Relaxed structures: Pm-3m LaSn3(100) on Fm-3m SrO(100)

5 cells of LaSn3(100) on 9 of SrO(100), with [02-1] along [011]; the film is strained by +2.2% and +2.2% in the plane and −2.1% along its normal. The learned potential PET-MAD placed the film on the substrate, for up to three pairs of terminations. DFT then relaxed up to 6 Å on each side of the interface, with the rest of the substrate held and the rest of the film rigid, and the same atoms of each slab alone.

The interface (15 La, 63 O, 45 Sn and 63 Sr atoms), relaxed in r2SCAN+rVV10:
186
Lattice="10.9224 0 0 0 10.9224 0 0 0 43.2" pbc="T T F"
Sr 0 0 6.562
Sr 3.64 0 6.562
Sr 7.281 0 6.562
O 1.819 1.816 6.633
O 5.46 1.816 6.633
O 9.101 1.816 6.633
Sr 0 3.641 6.562
Sr 3.64 3.641 6.562
Sr 7.281 3.641 6.562
O 1.819 5.457 6.633
O 5.46 5.457 6.633
O 9.101 5.457 6.633
Sr 0 7.282 6.562
Sr 3.64 7.282 6.562
Sr 7.281 7.282 6.562
O 1.819 9.098 6.633
O 5.46 9.098 6.633
O 9.101 9.098 6.633
O 3.639 0.001 9.113
O 7.28 0.001 9.113
O 10.921 0.001 9.113
Sr 1.821 1.822 9.112
Sr 5.462 1.822 9.112
Sr 9.102 1.822 9.112
O 3.639 3.642 9.113
O 7.28 3.642 9.113
O 10.921 3.642 9.113
Sr 1.821 5.463 9.112
Sr 5.462 5.463 9.112
Sr 9.102 5.463 9.112
O 3.639 7.283 9.113
O 7.28 7.283 9.113
O 10.921 7.283 9.113
Sr 1.821 9.104 9.112
Sr 5.462 9.104 9.112
Sr 9.102 9.104 9.112
Sr 0 0 11.693
Sr 3.641 0 11.693
Sr 7.282 0 11.693
O 1.82 1.82 11.693
O 5.461 1.82 11.693
O 9.102 1.82 11.693
Sr 0 3.641 11.693
Sr 3.641 3.641 11.693
Sr 7.282 3.641 11.693
O 1.82 5.461 11.693
O 5.461 5.461 11.693
O 9.102 5.461 11.693
Sr 0 7.282 11.693
Sr 3.641 7.282 11.693
Sr 7.282 7.282 11.693
O 1.82 9.102 11.693
O 5.461 9.102 11.693
O 9.102 9.102 11.693
O 0 0 14.268
O 3.641 0 14.268
O 7.282 0 14.268
Sr 1.82 1.82 14.268
Sr 5.461 1.82 14.268
Sr 9.102 1.82 14.268
O 0 3.641 14.268
O 3.641 3.641 14.268
O 7.282 3.641 14.268
Sr 1.82 5.461 14.268
Sr 5.461 5.461 14.268
Sr 9.102 5.461 14.268
O 0 7.282 14.268
O 3.641 7.282 14.268
O 7.282 7.282 14.268
Sr 1.82 9.102 14.268
Sr 5.461 9.102 14.268
Sr 9.102 9.102 14.268
Sr 0 0 16.842
Sr 3.641 0 16.842
Sr 7.282 0 16.842
O 1.82 1.82 16.842
O 5.461 1.82 16.842
O 9.102 1.82 16.842
Sr 0 3.641 16.842
Sr 3.641 3.641 16.842
Sr 7.282 3.641 16.842
O 1.82 5.461 16.842
O 5.461 5.461 16.842
O 9.102 5.461 16.842
Sr 0 7.282 16.842
Sr 3.641 7.282 16.842
Sr 7.282 7.282 16.842
O 1.82 9.102 16.842
O 5.461 9.102 16.842
O 9.102 9.102 16.842
O 3.663 0.032 19.409
O 7.257 0.036 19.44
Sr 1.81 1.82 19.387
Sr 5.447 1.811 19.426
Sr 9.123 1.791 19.395
O 10.892 3.658 19.439
Sr 1.814 5.462 19.402
Sr 5.456 5.481 19.443
Sr 9.123 5.467 19.432
O 3.668 7.265 19.418
O 10.897 7.259 19.414
Sr 1.819 9.107 19.368
Sr 5.468 9.12 19.402
Sr 9.105 9.106 19.399
O 0.003 10.915 19.383
O 3.691 3.649 19.47
O 7.262 3.661 19.462
O 7.292 7.235 19.477
O 1.836 1.822 21.779
O 9.101 1.805 21.818
O 1.808 5.475 21.804
O 1.823 9.107 21.769
O 5.467 9.123 21.798
O 9.107 9.11 21.807
Sr 7.362 3.548 21.922
Sr 3.47 3.689 22.043
Sr 0.098 7.317 21.999
Sr 3.608 7.389 21.992
Sr 3.553 10.898 21.989
Sr 10.92 10.876 21.987
Sr 0.065 3.528 22.074
Sr 7.3 7.454 22.059
Sr 7.333 10.866 22.088
O 5.468 1.866 22.221
O 9.095 5.431 22.207
O 5.483 5.477 22.194
Sn 5.41 2.175 24.403
Sn 5.729 5.333 24.353
Sn 8.904 5.277 24.384
Sn 8.381 2.207 25.103
Sn 0.73 0.666 25.264
Sn 1.779 3.603 25.298
Sn 3.036 7.009 25.329
Sn 10.409 7.868 25.282
Sn 7.106 9.109 25.328
Sn 4.033 10.25 25.277
Sn 9.367 10.289 27.237
Sn 2.851 1.516 27.347
Sn 0.684 5.848 27.343
Sn 5.032 8.11 27.448
Sn 7.213 3.724 27.568
La 6.153 0.497 27.671
La 10.448 2.633 27.728
La 3.968 4.765 27.661
La 8.257 6.966 27.711
La 1.689 9.195 27.673
Sn 0.65 0.442 29.927
Sn 8.296 1.534 29.927
Sn 5.019 2.626 29.927
Sn 1.743 3.719 29.927
Sn 9.388 4.811 29.927
Sn 6.112 5.903 29.927
Sn 2.835 6.995 29.927
Sn 10.481 8.088 29.927
Sn 7.204 9.18 29.927
Sn 3.927 10.272 29.927
La 6.112 0.442 32.267
Sn 2.835 1.534 32.267
La 10.481 2.626 32.267
Sn 7.204 3.719 32.267
La 3.927 4.811 32.267
Sn 0.65 5.903 32.267
La 8.296 6.995 32.267
Sn 5.019 8.088 32.267
La 1.743 9.18 32.267
Sn 9.388 10.272 32.267
Sn 0.657 0.45 34.562
Sn 8.293 1.538 34.564
Sn 5.026 2.635 34.562
Sn 1.739 3.722 34.564
Sn 9.395 4.819 34.562
Sn 6.108 5.907 34.564
Sn 2.842 7.004 34.562
Sn 10.477 8.091 34.564
Sn 7.211 9.188 34.562
Sn 3.924 10.276 34.564
La 6.102 0.443 36.75
La 10.471 2.628 36.75
La 3.917 4.812 36.75
La 8.286 6.997 36.75
La 1.733 9.181 36.75
Sn 2.827 1.532 36.754
Sn 7.196 3.717 36.754
Sn 0.642 5.901 36.754
Sn 5.011 8.086 36.754
Sn 9.38 10.27 36.754

The strained slab of Pm-3m LaSn3(100) alone (15 La and 45 Sn atoms), relaxed in r2SCAN+rVV10:
60
Lattice="10.9224 0 0 0 10.9224 0 0 0 25.6" pbc="T T F"
Sn 0.742 0.648 7.006
Sn 8.338 1.382 6.986
Sn 5.304 2.805 6.99
Sn 1.74 3.58 6.998
Sn 9.646 4.97 6.964
Sn 6.261 5.702 6.99
Sn 3.056 7.147 6.97
Sn 10.709 7.827 6.984
Sn 7.312 9.367 6.973
Sn 4.124 10.004 7.003
Sn 2.823 1.562 9.184
Sn 7.228 3.74 9.218
Sn 0.686 5.895 9.203
Sn 5.041 8.083 9.22
Sn 9.374 10.312 9.175
La 6.047 0.501 9.51
La 10.415 2.67 9.525
La 3.898 4.833 9.487
La 8.281 7.045 9.47
La 1.7 9.243 9.472
Sn 0.662 0.464 11.77
Sn 8.308 1.557 11.77
Sn 5.031 2.649 11.77
Sn 1.754 3.741 11.77
Sn 9.4 4.833 11.77
Sn 6.123 5.926 11.77
Sn 2.847 7.018 11.77
Sn 10.492 8.11 11.77
Sn 7.215 9.202 11.77
Sn 3.939 10.295 11.77
La 6.123 0.464 14.111
Sn 2.847 1.557 14.111
La 10.492 2.649 14.111
Sn 7.215 3.741 14.111
La 3.939 4.833 14.111
Sn 0.662 5.926 14.111
La 8.308 7.018 14.111
Sn 5.031 8.11 14.111
La 1.754 9.202 14.111
Sn 9.4 10.295 14.111
Sn 0.669 0.473 16.406
Sn 8.304 1.561 16.407
Sn 5.038 2.658 16.406
Sn 1.751 3.745 16.407
Sn 9.407 4.842 16.406
Sn 6.12 5.929 16.407
Sn 2.853 7.026 16.406
Sn 10.489 8.114 16.407
Sn 7.222 9.211 16.406
Sn 3.935 10.299 16.407
La 6.114 0.466 18.594
Sn 2.839 1.555 18.598
La 10.482 2.65 18.594
Sn 7.208 3.739 18.598
La 3.929 4.835 18.594
Sn 0.654 5.924 18.598
La 8.298 7.019 18.594
Sn 5.023 8.108 18.598
La 1.745 9.204 18.594
Sn 9.392 10.293 18.598

The interface (15 La, 63 O, 45 Sn and 63 Sr atoms), relaxed in r2SCAN+rVV10:
186
Lattice="10.9224 0 0 0 10.9224 0 0 0 43.2" pbc="T T F"
Sr 0 0 6.512
Sr 3.64 0 6.512
Sr 7.281 0 6.512
Sr 0 3.641 6.512
Sr 3.64 3.641 6.512
Sr 7.281 3.641 6.512
Sr 0 7.282 6.512
Sr 3.64 7.282 6.512
Sr 7.281 7.282 6.512
O 1.819 1.816 6.583
O 5.46 1.816 6.583
O 9.101 1.816 6.583
O 1.819 5.457 6.583
O 5.46 5.457 6.583
O 9.101 5.457 6.583
O 1.819 9.098 6.583
O 5.46 9.098 6.583
O 9.101 9.098 6.583
O 3.639 0.001 9.063
O 7.28 0.001 9.063
O 10.921 0.001 9.063
Sr 1.821 1.822 9.062
Sr 5.462 1.822 9.062
Sr 9.102 1.822 9.062
O 3.639 3.642 9.063
O 7.28 3.642 9.063
O 10.921 3.642 9.063
Sr 1.821 5.463 9.062
Sr 5.462 5.463 9.062
Sr 9.102 5.463 9.062
O 3.639 7.283 9.063
O 7.28 7.283 9.063
O 10.921 7.283 9.063
Sr 1.821 9.104 9.062
Sr 5.462 9.104 9.062
Sr 9.102 9.104 9.062
Sr 0 0 11.644
Sr 3.641 0 11.644
Sr 7.282 0 11.644
O 1.82 1.82 11.644
O 5.461 1.82 11.644
O 9.102 1.82 11.644
Sr 0 3.641 11.644
Sr 3.641 3.641 11.644
Sr 7.282 3.641 11.644
O 1.82 5.461 11.644
O 5.461 5.461 11.644
O 9.102 5.461 11.644
Sr 0 7.282 11.644
Sr 3.641 7.282 11.644
Sr 7.282 7.282 11.644
O 1.82 9.102 11.644
O 5.461 9.102 11.644
O 9.102 9.102 11.644
O 0 0 14.218
O 3.641 0 14.218
O 7.282 0 14.218
Sr 1.82 1.82 14.218
Sr 5.461 1.82 14.218
Sr 9.102 1.82 14.218
O 0 3.641 14.218
O 3.641 3.641 14.218
O 7.282 3.641 14.218
Sr 1.82 5.461 14.218
Sr 5.461 5.461 14.218
Sr 9.102 5.461 14.218
O 0 7.282 14.218
O 3.641 7.282 14.218
O 7.282 7.282 14.218
Sr 1.82 9.102 14.218
Sr 5.461 9.102 14.218
Sr 9.102 9.102 14.218
Sr 0 0 16.793
Sr 3.641 0 16.793
Sr 7.282 0 16.793
O 1.82 1.82 16.793
O 5.461 1.82 16.793
O 9.102 1.82 16.793
Sr 0 3.641 16.793
Sr 3.641 3.641 16.793
Sr 7.282 3.641 16.793
O 1.82 5.461 16.793
O 5.461 5.461 16.793
O 9.102 5.461 16.793
Sr 0 7.282 16.793
Sr 3.641 7.282 16.793
Sr 7.282 7.282 16.793
O 1.82 9.102 16.793
O 5.461 9.102 16.793
O 9.102 9.102 16.793
Sr 1.832 1.804 19.326
Sr 5.479 1.831 19.328
O 3.642 3.641 19.317
Sr 1.806 5.451 19.327
Sr 5.452 5.478 19.328
O 7.315 0.028 19.383
Sr 9.15 1.825 19.387
O 7.349 3.623 19.402
O 10.857 3.662 19.401
Sr 9.057 5.458 19.381
O 3.662 7.349 19.403
O 7.255 7.314 19.384
O 10.891 7.254 19.383
Sr 1.825 9.056 19.381
Sr 5.459 9.149 19.384
Sr 9.103 9.103 19.351
O 0.03 10.889 19.382
O 3.622 10.856 19.402
O 1.843 1.836 21.702
O 5.447 1.843 21.705
O 1.839 5.442 21.702
O 5.441 5.446 21.705
O 9.105 9.103 21.744
Sr 3.641 3.639 21.815
Sr 7.394 0.162 21.946
Sr 10.817 7.124 21.949
Sr 7.123 7.393 21.949
Sr 0.159 10.819 21.946
Sr 3.68 0.137 22.02
Sr 0.14 3.603 22.021
Sr 7.148 3.678 22.022
Sr 3.606 7.143 22.023
O 9.387 1.741 22.309
O 8.818 5.549 22.337
O 1.74 8.818 22.336
O 5.548 9.39 22.328
Sn 9.106 9.107 24.135
La 8.358 5.843 24.839
La 1.449 8.358 24.84
La 5.847 9.87 24.843
La 9.873 1.444 24.852
Sn 2.542 0.488 25.216
Sn 6.822 2.537 25.223
Sn 0.493 4.763 25.214
Sn 4.766 6.816 25.225
La 3.659 3.651 25.445
Sn 8.002 0.265 27.236
Sn 9.122 3.653 27.232
Sn 10.228 7.027 27.235
Sn 7.034 7.999 27.234
Sn 3.651 9.113 27.231
Sn 0.274 10.225 27.237
Sn 4.837 1.338 27.259
Sn 1.343 2.466 27.258
Sn 5.972 4.826 27.26
Sn 2.473 5.967 27.256
Sn 2.562 0.375 29.611
La 10.208 1.467 29.611
Sn 6.931 2.559 29.611
La 3.655 3.651 29.611
Sn 0.378 4.744 29.611
La 8.024 5.836 29.611
Sn 4.747 6.928 29.611
La 1.47 8.02 29.611
Sn 9.116 9.113 29.611
La 5.839 10.205 29.611
Sn 8.024 0.375 31.951
Sn 4.747 1.467 31.951
Sn 1.47 2.559 31.951
Sn 9.116 3.651 31.951
Sn 5.839 4.744 31.951
Sn 2.562 5.836 31.951
Sn 10.208 6.928 31.951
Sn 6.931 8.02 31.951
Sn 3.655 9.113 31.951
Sn 0.378 10.205 31.951
La 10.206 1.47 34.167
La 3.652 3.654 34.167
La 8.021 5.839 34.167
La 1.468 8.023 34.167
La 5.837 10.208 34.167
Sn 2.569 0.376 34.621
Sn 6.938 2.561 34.621
Sn 0.384 4.745 34.621
Sn 4.753 6.93 34.621
Sn 9.122 9.114 34.621
Sn 8.04 0.35 36.706
Sn 4.744 1.473 36.703
Sn 1.486 2.535 36.706
Sn 9.113 3.658 36.703
Sn 5.855 4.719 36.706
Sn 2.56 5.842 36.703
Sn 10.224 6.904 36.706
Sn 6.929 8.027 36.703
Sn 3.671 9.088 36.706
Sn 0.375 10.211 36.703

The strained slab of Pm-3m LaSn3(100) alone (15 La and 45 Sn atoms), relaxed in r2SCAN+rVV10:
60
Lattice="10.9224 0 0 0 10.9224 0 0 0 25.6" pbc="T T F"
Sn 2.58 0.383 6.929
Sn 6.949 2.568 6.929
Sn 0.395 4.752 6.929
Sn 4.764 6.937 6.929
Sn 9.133 9.121 6.929
La 10.224 1.475 7.048
La 3.671 3.659 7.048
La 8.04 5.844 7.048
La 1.486 8.028 7.048
La 5.855 10.213 7.048
Sn 8.042 0.38 9.176
Sn 4.767 1.478 9.176
Sn 1.489 2.564 9.176
Sn 9.136 3.662 9.176
Sn 5.858 4.749 9.176
Sn 2.583 5.846 9.176
Sn 10.227 6.933 9.176
Sn 6.952 8.031 9.176
Sn 3.673 9.118 9.176
Sn 0.398 10.215 9.176
Sn 2.58 0.383 11.498
La 10.226 1.475 11.498
Sn 6.949 2.567 11.498
La 3.672 3.66 11.498
Sn 0.396 4.752 11.498
La 8.041 5.844 11.498
Sn 4.765 6.936 11.498
La 1.488 8.029 11.498
Sn 9.133 9.121 11.498
La 5.857 10.213 11.498
Sn 8.041 0.383 13.838
Sn 4.765 1.475 13.838
Sn 1.488 2.567 13.838
Sn 9.133 3.66 13.838
Sn 5.857 4.752 13.838
Sn 2.58 5.844 13.838
Sn 10.226 6.936 13.838
Sn 6.949 8.029 13.838
Sn 3.672 9.121 13.838
Sn 0.396 10.213 13.838
La 10.223 1.478 16.054
La 3.67 3.663 16.054
La 8.039 5.847 16.054
La 1.486 8.032 16.054
La 5.855 10.216 16.054
Sn 2.587 0.385 16.508
Sn 6.956 2.569 16.508
Sn 0.402 4.754 16.508
Sn 4.771 6.938 16.508
Sn 9.14 9.123 16.508
Sn 8.057 0.358 18.593
Sn 4.762 1.482 18.59
Sn 1.504 2.543 18.593
Sn 9.131 3.666 18.59
Sn 5.873 4.727 18.593
Sn 2.577 5.851 18.59
Sn 10.242 6.912 18.593
Sn 6.946 8.035 18.59
Sn 3.688 9.096 18.593
Sn 0.393 10.22 18.59
